Relaxed structures from a DFT study of an O vacancy near the interface of orthorhombic Hf0.5Zr0.5O2(100) on amorphous SiO2

They can include metastable forms and reference structures, such as a clean host or a free molecule. Learned potentials proposed many of the starting structures, and made any amorphous part.

A periodic cell (Hf25O173Si37Zr25, charge +2), relaxed in r2SCAN:
260
Lattice="11.3069 0 0 0.0483 11.343 0 0 0 25.8547" pbc="T T T"
O 6.782 1.089 0.076
O 2.889 6.051 0.077
O 9.346 1.893 0.224
O 4.942 7.708 0.19
O 0.373 6.794 0.259
O 7.282 8.864 0.258
O 4.892 4.135 0.392
O 2.498 10.978 0.353
Zr 2.479 1.875 0.901
Zr 9.153 4.132 0.913
Hf 1.121 4.995 0.902
Zr 0.038 8.625 1.126
Hf 3.583 9.352 1.069
Zr 4.662 5.888 1.228
Zr 6.881 10.745 1.233
Hf 5.956 2.797 1.318
Hf 10.512 0.63 1.393
Hf 8.269 7.412 1.371
O 4.305 1.589 1.735
O 8.848 10.745 1.704
O 10.964 3.701 1.794
O 6.613 6.212 1.828
O 1.895 8.456 1.879
O 0.99 1.102 2.432
O 7.738 3.334 2.396
O 2.081 3.426 2.41
O 5.391 10.097 2.389
O 9.975 7.935 2.515
O 3.27 5.598 2.635
O 8.934 5.624 2.558
O 4.205 7.934 2.642
O 11.093 10.246 2.648
O 6.543 1.045 2.692
O 0.755 6.124 2.913
O 5.342 3.994 3.006
O 7.549 8.647 2.973
O 3.064 10.713 2.997
O 9.838 1.632 3.073
Zr 4.66 0.52 3.583
Zr 0.324 2.857 3.575
Zr 7.094 5.12 3.615
Zr 2.47 7.331 3.594
Zr 9.324 9.7 3.678
Hf 5.702 8.593 3.934
Hf 1.305 10.888 3.947
Hf 8.002 1.826 3.979
Hf 3.48 4.079 3.987
Hf 10.353 6.306 3.977
O 3.524 1.98 4.423
O 10.38 4.239 4.486
O 5.856 6.525 4.466
O 1.301 8.792 4.499
O 8.133 11.105 4.479
O 0.562 1.286 5.017
O 7.353 3.56 5.041
O 9.631 8.092 5.029
O 5.109 10.339 5
O 2.804 5.816 5.13
O 1.725 3.564 5.214
O 8.518 5.832 5.191
O 10.767 10.385 5.245
O 6.217 1.303 5.28
O 3.989 8.082 5.256
O 9.221 2.006 5.739
O 4.718 4.246 5.714
O 0.223 6.503 5.724
O 7.009 8.809 5.66
O 2.509 11.068 5.71
Zr 9.184 4.074 6.247
Zr 0.12 8.627 6.238
Zr 6.913 10.899 6.235
Zr 2.352 1.801 6.257
Zr 4.621 6.338 6.265
Hf 8.172 7.421 6.546
Hf 10.436 0.631 6.587
Hf 5.907 2.873 6.628
Hf 3.693 9.674 6.581
Hf 1.415 5.122 6.652
O 4.191 1.705 7.148
O 6.482 6.213 7.099
O 8.748 10.819 7.124
O 11.02 3.944 7.157
O 1.969 8.537 7.158
O 0.896 1.111 7.618
O 9.935 7.941 7.625
O 5.447 10.239 7.607
O 7.69 3.419 7.699
O 3.193 5.652 7.768
O 8.837 5.672 7.805
O 11.103 10.201 7.816
O 6.605 1.155 7.92
O 2.066 3.368 7.919
O 4.33 7.974 7.859
O 7.568 8.571 8.308
O 9.844 1.698 8.426
O 5.284 3.911 8.43
O 0.809 6.234 8.4
O 3.115 10.779 8.413
Zr 7.026 5.156 8.849
Zr 9.258 9.749 8.848
Zr 4.819 0.652 8.909
Zr 2.546 7.432 8.871
Zr 0.26 2.866 8.964
Hf 10.229 6.41 9.139
Hf 1.261 10.781 9.139
Hf 5.756 8.754 9.215
Hf 8.014 1.899 9.303
Hf 3.415 4.013 9.381
O 5.791 6.626 9.638
O 10.321 4.333 9.748
O 1.206 8.725 9.681
O 8.251 11.235 9.893
O 3.597 1.932 10.011
O 0.699 1.145 10.166
O 9.649 8.163 10.231
O 5.28 10.486 10.177
O 7.409 3.682 10.399
O 2.773 5.83 10.447
O 8.438 5.977 10.375
O 10.731 10.385 10.374
O 3.94 8.209 10.54
O 6.272 1.455 10.576
O 1.653 3.535 10.594
O 4.746 4.297 11.035
O 7.019 8.899 10.953
O 9.298 2.208 11.133
O 11.141 6.474 11.107
Zr 4.671 6.381 11.254
O 2.285 10.681 11.297
Zr 0.1 8.649 11.424
Zr 2.271 1.496 11.517
Zr 9.173 4.3 11.464
Zr 6.809 10.933 11.619
Hf 10.158 0.459 11.697
Hf 8.238 7.534 11.832
Hf 6.078 3.003 12.024
Hf 1.284 5.606 12.018
O 6.488 6.276 12.149
O 1.79 7.746 12.209
Hf 3.304 9.241 12.43
O 11.037 4.134 12.485
O 8.578 11.106 12.495
O 0.396 1.581 12.707
O 9.841 8.255 12.874
O 6.114 1.163 13.048
O 8.85 5.804 13.025
O 11.112 10.31 12.97
O 3.461 1.072 13.075
O 4.547 7.456 13.14
O 5.019 10.321 13.055
O 2.113 3.446 13.229
O 7.618 3.727 13.218
Si 0.504 3.042 13.361
O 4.789 3.443 13.488
O 7.199 8.223 13.546
Si 6.092 7.092 13.571
Si 4.803 0.471 13.747
O 1.058 5.777 14.023
Si 10.3 9.336 14.007
Si 7.864 5.096 14.132
Si 3.444 3.653 14.278
O 2.592 9.401 14.278
O 6.485 5.883 14.594
O 3.39 5.179 14.803
O 11.264 2.98 14.863
O 0.12 8.622 14.918
O 9.127 9.853 14.996
O 4.846 0.69 15.375
Si 1.976 5.796 15.352
Si 1.656 8.774 15.433
O 3.165 2.631 15.497
O 8.654 5.021 15.554
O 2.152 7.296 15.919
O 0.246 0.572 16.038
Si 10.775 1.95 15.958
O 9.179 1.673 16.087
Si 4.364 1.932 16.331
O 9.021 7.615 16.321
O 5.53 3.08 16.535
Si 8.945 9.23 16.495
O 1.617 4.683 16.558
Si 9.208 6.067 16.684
O 1.534 9.747 16.747
O 10.77 5.726 16.841
Si 0.314 10.707 17.182
O 7.526 9.526 17.255
O 10.2 9.902 17.316
O 10.694 3.005 17.352
Si 0.311 4.546 17.491
Si 8.985 2.268 17.586
O 7.855 3.331 17.729
O 3.838 1.551 17.825
Si 6.264 3.671 17.857
O 6.186 5.265 18.157
O 8.707 5.739 18.174
O 0.468 0.245 18.529
O 8.939 1.121 18.66
Si 6.971 9.184 18.77
Si 7.368 6.046 19.017
O 5.726 2.806 19.102
O 0.558 4.545 19.068
O 7.35 7.649 19.095
O 5.389 9.199 19.166
Si 4.381 1.922 19.327
O 1.341 6.98 19.601
O 7.696 10.307 19.688
O 0.77 9.485 19.829
Si 8.625 0.202 19.986
Si 0.309 10.997 20.033
O 4.779 0.573 20.085
Si 1.136 5.511 20.248
O 3.402 2.718 20.347
O 7.467 5.381 20.473
Si 1.581 8.299 20.515
O 3.132 8.732 20.534
O 10.079 10.992 20.488
Si 4.731 8.874 20.634
O 2.571 5.068 20.789
O 1.075 0.502 21.108
O 8.024 1.199 21.067
O 5.08 4.545 21.143
O 5.329 7.533 21.319
Si 3.597 3.989 21.374
O 0.162 5.588 21.539
Si 4.763 0.246 21.682
Si 6.571 4.794 21.691
O 5.137 10.02 21.708
O 0.909 8.045 21.971
O 7.232 3.425 22.199
O 3.342 0.519 22.334
Si 7.293 1.832 22.34
Si 1.768 0.719 22.542
O 5.832 1.165 22.465
Si 0.409 6.686 22.733
O 6.468 5.85 22.909
Si 5.485 7.136 22.892
O 3.408 3.766 22.973
O 1.449 2.199 23.111
O 10.377 6.762 23.625
O 4.064 6.85 23.582
O 1.313 10.973 23.638
O 8.152 1.526 23.682
O 1.614 6.334 23.737
O 6.208 8.322 23.738
Si 2.563 2.921 24.086
Si 2.801 7.038 24.614
O 3.372 1.801 24.91
Si 7.974 1.944 25.214
Si 10.21 6.457 25.226
O 2.615 8.547 25.171
Si 5.903 8.739 25.249
Si 1.197 11.136 25.227
O 1.912 3.634 25.441
O 10.716 4.811 25.483
O 7.473 3.436 25.611
O 5.234 10.162 25.634
O 0.644 1.262 25.75
O 8.671 5.912 25.795
O 9.714 8.007 25.817
O 11.24 10.303 25.843

A periodic cell (Hf25O173Si37Zr25, charge +1, net moment 1 μB), relaxed in r2SCAN:
260
Lattice="11.3069 0 0 0.0483 11.343 0 0 0 25.8547" pbc="T T T"
O 6.76 1.07 0.084
O 2.885 6.029 0.11
O 9.327 1.85 0.191
O 4.942 7.686 0.207
O 0.362 6.777 0.274
O 7.276 8.847 0.259
O 2.475 10.949 0.345
O 4.904 4.128 0.382
Zr 2.464 1.853 0.917
Zr 9.142 4.106 0.888
Hf 1.11 4.977 0.912
Zr 11.332 8.613 1.13
Hf 3.57 9.329 1.062
Zr 4.66 5.863 1.244
Zr 6.868 10.725 1.236
Hf 5.949 2.776 1.308
Hf 10.493 0.617 1.392
Hf 8.267 7.393 1.369
O 4.296 1.582 1.745
O 8.834 10.727 1.708
O 10.946 3.672 1.786
O 6.613 6.199 1.827
O 1.881 8.442 1.883
O 0.973 1.086 2.437
O 7.727 3.319 2.38
O 2.067 3.413 2.419
O 5.382 10.082 2.396
O 9.967 7.919 2.518
O 8.93 5.605 2.551
O 4.192 7.924 2.647
O 6.533 1.03 2.694
O 3.262 5.585 2.651
O 11.079 10.232 2.652
O 0.745 6.102 2.919
O 5.332 3.992 2.995
O 7.541 8.629 2.973
O 3.053 10.709 2.994
O 9.82 1.617 3.07
Zr 4.651 0.506 3.587
Zr 0.31 2.844 3.577
Zr 7.09 5.107 3.61
Zr 2.461 7.318 3.6
Zr 9.312 9.685 3.682
Hf 5.694 8.579 3.937
Hf 1.294 10.876 3.949
Hf 7.989 1.813 3.978
Hf 3.471 4.067 3.994
Hf 10.343 6.29 3.979
O 3.519 1.97 4.424
O 10.366 4.225 4.481
O 5.849 6.51 4.462
O 1.29 8.78 4.5
O 8.123 11.091 4.479
O 0.55 1.275 5.014
O 7.342 3.548 5.033
O 9.621 8.08 5.032
O 5.1 10.326 5.005
O 2.795 5.805 5.139
O 1.713 3.554 5.207
O 8.509 5.82 5.191
O 10.757 10.372 5.247
O 6.211 1.29 5.282
O 3.981 8.069 5.256
O 9.211 1.995 5.734
O 4.71 4.236 5.713
O 0.214 6.492 5.722
O 7.002 8.797 5.66
O 2.5 11.056 5.706
Zr 0.11 8.617 6.245
Zr 6.904 10.886 6.239
Zr 2.344 1.792 6.257
Zr 9.171 4.063 6.251
Zr 4.615 6.329 6.271
Hf 10.423 0.621 6.589
Hf 5.897 2.862 6.633
Hf 8.167 7.41 6.554
Hf 3.685 9.664 6.585
Hf 1.409 5.112 6.653
O 4.187 1.688 7.14
O 11.01 3.936 7.145
O 6.476 6.205 7.097
O 8.737 10.806 7.123
O 1.96 8.526 7.158
O 0.886 1.103 7.606
O 9.931 7.93 7.63
O 5.444 10.225 7.612
O 7.68 3.411 7.693
O 3.188 5.644 7.775
O 8.831 5.665 7.809
O 11.089 10.193 7.819
O 6.595 1.147 7.924
O 2.066 3.361 7.893
O 4.322 7.962 7.855
O 7.561 8.557 8.309
O 9.827 1.692 8.415
O 5.277 3.903 8.422
O 0.802 6.217 8.398
O 3.107 10.771 8.4
Zr 4.812 0.64 8.913
Zr 7.02 5.146 8.856
Zr 2.537 7.418 8.88
Zr 9.249 9.742 8.857
Zr 0.254 2.862 8.951
Hf 1.257 10.769 9.141
Hf 10.227 6.402 9.154
Hf 5.749 8.741 9.221
Hf 8.007 1.888 9.311
Hf 3.406 4.009 9.381
O 5.778 6.613 9.637
O 10.313 4.327 9.746
O 1.188 8.71 9.674
O 8.239 11.224 9.891
O 3.598 1.933 9.981
O 0.67 1.136 10.137
O 9.638 8.161 10.239
O 5.254 10.472 10.188
O 7.398 3.673 10.389
O 8.433 5.971 10.379
O 10.719 10.382 10.38
O 1.644 3.494 10.533
O 2.754 5.819 10.471
O 3.928 8.195 10.513
O 6.263 1.438 10.59
O 4.74 4.295 11.033
O 7.007 8.89 10.953
O 9.277 2.199 11.136
O 11.15 6.488 11.113
O 2.263 10.687 11.235
Zr 4.659 6.377 11.263
Zr 0.095 8.658 11.434
Zr 2.234 1.529 11.48
Zr 9.164 4.295 11.472
Zr 6.786 10.922 11.645
Hf 10.141 0.452 11.712
Hf 8.244 7.533 11.844
Hf 6.071 2.991 12.031
Hf 1.279 5.644 12.084
O 6.48 6.282 12.146
O 1.799 7.781 12.218
Hf 3.312 9.291 12.38
O 11.03 4.16 12.48
O 8.555 11.096 12.502
O 0.387 1.597 12.656
O 9.86 8.239 12.89
O 3.443 1.075 13.002
O 8.841 5.802 13.016
O 5.022 10.347 13.05
O 11.085 10.315 12.975
O 6.107 1.164 13.078
O 4.558 7.497 13.124
O 2.075 3.494 13.15
O 7.606 3.734 13.204
Si 0.466 3.041 13.365
O 4.759 3.379 13.47
O 7.205 8.229 13.539
Si 6.092 7.1 13.569
Si 4.761 0.499 13.744
Si 10.321 9.318 14.034
Si 7.873 5.091 14.142
O 1.067 5.857 14.063
Si 3.4 3.677 14.209
O 2.59 9.586 14.19
O 3.438 5.244 14.595
O 6.494 5.891 14.589
O 11.236 2.956 14.834
O 0.198 8.644 14.898
O 9.145 9.75 15.051
Si 2.118 5.938 15.298
O 4.694 0.737 15.366
O 3.006 2.682 15.42
Si 1.735 8.898 15.375
O 8.681 4.981 15.532
O 2.381 7.458 15.755
O 0.218 0.564 16.03
Si 10.914 2.056 16.142
O 9.322 1.856 16.181
Si 4.162 1.974 16.317
O 9.156 7.502 16.403
O 5.275 3.158 16.518
O 1.923 4.98 16.607
Si 9.041 9.114 16.561
Si 9.32 5.922 16.708
O 1.607 9.807 16.721
O 10.868 5.554 16.818
Si 8.101 1.602 17.206
Si 0.35 10.732 17.167
O 0.202 2.972 17.322
O 7.624 9.414 17.33
O 10.296 9.824 17.334
Si 0.622 4.534 17.468
O 7.632 3.093 17.645
O 3.611 1.587 17.804
Si 6.124 3.622 17.828
O 6.174 5.211 18.147
O 8.741 5.561 18.16
O 0.505 0.231 18.533
O 8.63 0.803 18.506
Si 7.033 9.044 18.823
Si 7.408 5.904 18.988
O 5.509 2.81 19.076
O 0.81 4.668 19.059
O 7.371 7.5 19.096
O 5.436 9.133 19.168
Si 4.174 1.939 19.314
O 1.472 7.098 19.662
O 7.765 10.053 19.853
Si 8.531 0.099 19.954
O 0.698 9.524 19.965
Si 0.279 11.06 20.042
O 4.573 0.574 20.058
Si 1.27 5.612 20.263
O 3.263 2.754 20.394
O 7.489 5.271 20.459
O 10.054 11.143 20.48
Si 1.625 8.403 20.599
O 3.153 8.921 20.589
Si 4.763 8.919 20.646
O 2.685 5.201 20.9
O 7.876 1.115 21.006
O 1.064 0.562 21.111
O 5.12 4.426 21.198
O 5.273 7.548 21.344
Si 3.598 3.998 21.42
O 0.228 5.654 21.513
Si 4.708 0.269 21.655
Si 6.611 4.736 21.701
O 5.243 10.082 21.674
O 1.009 8.077 22.07
O 7.312 3.399 22.247
Si 7.249 1.798 22.304
O 3.308 0.433 22.392
O 5.727 1.272 22.408
Si 1.742 0.712 22.552
Si 0.453 6.697 22.747
O 6.494 5.843 22.876
Si 5.483 7.107 22.891
O 3.406 3.762 23.021
O 1.451 2.187 23.151
O 4.086 6.787 23.619
O 10.405 6.758 23.625
O 1.248 10.967 23.638
O 8.078 1.423 23.66
O 6.196 8.297 23.746
O 1.621 6.284 23.777
Si 2.568 2.904 24.114
Si 2.813 6.997 24.631
O 3.377 1.785 24.943
Si 7.95 1.9 25.182
Si 10.212 6.443 25.22
O 2.627 8.512 25.174
Si 1.168 11.124 25.226
Si 5.895 8.714 25.254
O 1.911 3.61 25.473
O 10.714 4.794 25.479
O 7.471 3.402 25.58
O 5.223 10.138 25.64
O 0.629 1.25 25.762
O 8.668 5.896 25.785
O 9.707 7.991 25.815
O 11.215 10.292 25.85

A periodic cell (Hf25O173Si37Zr25, charge +2), relaxed in r2SCAN:
260
Lattice="11.3069 0 0 0.0483 11.343 0 0 0 25.8547" pbc="T T T"
O 11.21 10.289 -0.001
O 6.751 1.071 0.105
O 2.886 6.031 0.098
O 9.326 1.855 0.2
O 4.947 7.681 0.199
O 0.37 6.785 0.263
O 7.28 8.849 0.255
O 2.47 10.95 0.335
O 4.899 4.128 0.379
Zr 2.455 1.853 0.919
Zr 9.14 4.113 0.894
Hf 1.112 4.988 0.921
Zr 11.327 8.612 1.137
Hf 3.571 9.333 1.057
Zr 4.657 5.864 1.245
Zr 6.865 10.718 1.246
Hf 5.938 2.78 1.317
Hf 10.49 0.616 1.399
Hf 8.262 7.394 1.369
O 4.287 1.585 1.746
O 8.831 10.733 1.715
O 10.945 3.681 1.787
O 6.609 6.201 1.83
O 1.884 8.443 1.872
O 0.97 1.086 2.435
O 7.72 3.32 2.384
O 2.062 3.41 2.421
O 5.368 10.081 2.391
O 9.957 7.921 2.521
O 3.243 5.584 2.637
O 8.926 5.606 2.55
O 4.192 7.918 2.641
O 6.523 1.028 2.705
O 11.075 10.233 2.654
O 0.737 6.112 2.912
O 5.323 4.002 2.994
O 7.532 8.643 2.966
O 3.046 10.71 2.989
O 9.817 1.622 3.072
Zr 4.641 0.506 3.588
Zr 0.303 2.846 3.577
Zr 7.086 5.108 3.611
Zr 2.458 7.322 3.594
Zr 9.307 9.689 3.683
Hf 5.689 8.579 3.934
Hf 1.29 10.877 3.949
Hf 7.984 1.815 3.98
Hf 3.463 4.07 3.99
Hf 10.338 6.294 3.979
O 3.518 1.975 4.426
O 10.363 4.231 4.483
O 5.845 6.513 4.463
O 1.287 8.781 4.497
O 8.124 11.095 4.485
O 0.548 1.276 5.012
O 7.336 3.55 5.035
O 9.618 8.082 5.034
O 5.099 10.327 5.003
O 2.793 5.808 5.133
O 1.709 3.556 5.207
O 8.503 5.824 5.19
O 10.752 10.374 5.247
O 6.21 1.292 5.291
O 3.976 8.071 5.253
O 9.208 2 5.734
O 4.705 4.238 5.714
O 0.211 6.495 5.721
O 7 8.799 5.658
O 2.502 11.059 5.702
Zr 9.167 4.066 6.248
Zr 0.108 8.618 6.239
Zr 6.901 10.887 6.238
Zr 2.342 1.794 6.253
Zr 4.612 6.33 6.265
Hf 10.419 0.624 6.584
Hf 5.891 2.865 6.632
Hf 1.405 5.114 6.648
Hf 8.164 7.413 6.551
Hf 3.684 9.665 6.581
O 4.185 1.692 7.143
O 11.008 3.941 7.146
O 6.472 6.21 7.099
O 8.731 10.815 7.133
O 1.958 8.532 7.158
O 0.882 1.105 7.6
O 9.927 7.935 7.632
O 5.441 10.226 7.612
O 7.674 3.415 7.695
O 3.184 5.646 7.774
O 8.829 5.668 7.808
O 11.085 10.193 7.814
O 6.594 1.146 7.935
O 2.065 3.362 7.893
O 4.32 7.964 7.854
O 7.559 8.565 8.312
O 9.823 1.7 8.417
O 5.272 3.91 8.43
O 0.799 6.221 8.396
O 3.108 10.776 8.396
Zr 7.016 5.153 8.85
Zr 4.808 0.639 8.908
Zr 0.25 2.865 8.943
Zr 2.535 7.419 8.87
Zr 9.249 9.745 8.852
Hf 10.225 6.408 9.148
Hf 1.254 10.769 9.127
Hf 5.746 8.744 9.217
Hf 8.004 1.897 9.309
Hf 3.4 4.013 9.377
O 5.773 6.616 9.642
O 10.309 4.333 9.747
O 1.191 8.71 9.674
O 8.273 11.24 9.927
O 3.603 1.938 9.985
O 0.67 1.135 10.124
O 9.635 8.167 10.244
O 5.256 10.473 10.19
O 7.389 3.68 10.39
O 8.429 5.98 10.377
O 10.725 10.38 10.374
O 1.636 3.491 10.528
O 2.749 5.823 10.477
O 3.924 8.199 10.516
O 6.266 1.438 10.598
O 7.01 8.897 10.957
O 9.272 2.213 11.141
O 4.728 4.296 11.054
O 11.152 6.496 11.108
O 2.267 10.69 11.221
Zr 4.658 6.381 11.265
Zr 0.095 8.664 11.424
Zr 2.227 1.526 11.459
Zr 9.158 4.302 11.459
Zr 6.787 10.924 11.648
Hf 10.11 0.449 11.691
Hf 8.246 7.54 11.842
Hf 6.062 2.989 12.022
Hf 1.281 5.665 12.081
O 6.48 6.291 12.152
O 1.797 7.789 12.23
Hf 3.314 9.302 12.356
O 11.02 4.183 12.489
O 8.547 11.104 12.536
O 0.369 1.601 12.639
O 9.872 8.228 12.899
O 3.421 1.075 13.005
O 8.838 5.808 13.015
O 11.078 10.322 12.971
O 5.016 10.35 13.047
O 6.102 1.162 13.087
O 2.069 3.502 13.13
O 4.555 7.507 13.128
O 7.59 3.736 13.208
Si 0.463 3.046 13.33
O 4.756 3.342 13.491
O 7.209 8.239 13.546
Si 6.091 7.116 13.569
Si 4.745 0.503 13.731
Si 10.334 9.315 14.027
Si 7.859 5.099 14.124
O 1.082 5.861 14.078
Si 3.386 3.666 14.188
O 2.592 9.638 14.173
O 3.459 5.23 14.583
O 6.493 5.907 14.597
O 11.251 2.946 14.82
O 0.216 8.671 14.916
O 9.156 9.723 15.065
Si 2.165 5.969 15.276
O 4.676 0.746 15.366
O 2.939 2.68 15.406
Si 1.769 8.917 15.351
O 8.672 4.968 15.519
O 2.449 7.49 15.704
O 0.319 0.528 15.992
Si 11.157 2.051 16.141
Si 4.09 1.964 16.297
O 9.535 1.895 16.412
O 5.189 3.173 16.497
O 9.21 7.476 16.466
O 1.99 5.08 16.641
Si 9.076 9.092 16.572
Si 9.333 5.879 16.699
O 1.652 9.777 16.742
O 10.862 5.441 16.809
Si 0.399 10.704 17.159
O 0.458 2.951 17.311
O 10.314 9.851 17.334
O 7.663 9.408 17.355
Si 8.488 1.897 17.545
O 7.521 3.09 17.511
Si 0.716 4.558 17.476
O 3.575 1.583 17.8
Si 5.999 3.644 17.802
O 6.142 5.207 18.138
O 8.72 5.465 18.133
O 0.502 0.259 18.505
O 8.399 0.755 18.575
Si 7.043 8.992 18.823
O 5.503 2.773 19.048
Si 7.407 5.861 18.978
O 0.811 4.679 19.072
O 7.394 7.451 19.068
O 5.455 9.109 19.164
Si 4.142 1.923 19.313
O 1.474 7.109 19.657
O 0.729 9.549 19.933
O 7.788 9.952 19.903
Si 0.303 11.078 20.021
Si 8.487 0.006 20.062
O 4.558 0.567 20.055
Si 1.277 5.629 20.276
O 3.25 2.761 20.38
O 7.488 5.209 20.434
O 10.06 11.166 20.415
Si 1.63 8.413 20.596
O 3.164 8.916 20.589
Si 4.773 8.907 20.649
O 2.696 5.211 20.895
O 1.04 0.593 21.107
O 7.852 1.043 21.077
O 5.122 4.398 21.179
O 5.293 7.54 21.34
Si 3.593 3.998 21.424
O 0.229 5.669 21.514
Si 4.683 0.257 21.659
Si 6.607 4.711 21.699
O 5.257 10.082 21.66
O 0.982 8.103 22.052
O 7.31 3.37 22.233
O 3.276 0.398 22.373
O 5.684 1.275 22.417
Si 7.212 1.778 22.357
Si 1.719 0.721 22.559
Si 0.448 6.718 22.75
O 6.505 5.83 22.856
Si 5.495 7.098 22.893
O 3.406 3.762 23.018
O 1.449 2.201 23.141
O 4.097 6.773 23.608
O 10.402 6.767 23.625
O 1.215 10.977 23.633
O 8.052 1.404 23.691
O 6.207 8.288 23.742
O 1.632 6.31 23.755
Si 2.563 2.91 24.12
Si 2.825 7.003 24.625
O 3.367 1.78 24.933
Si 7.942 1.9 25.213
Si 10.212 6.447 25.223
O 2.647 8.521 25.156
Si 1.157 11.126 25.229
Si 5.899 8.713 25.252
O 1.91 3.614 25.475
O 10.714 4.801 25.482
O 7.465 3.405 25.585
O 5.227 10.136 25.631
O 0.621 1.252 25.76
O 8.665 5.898 25.782
O 9.707 7.991 25.819
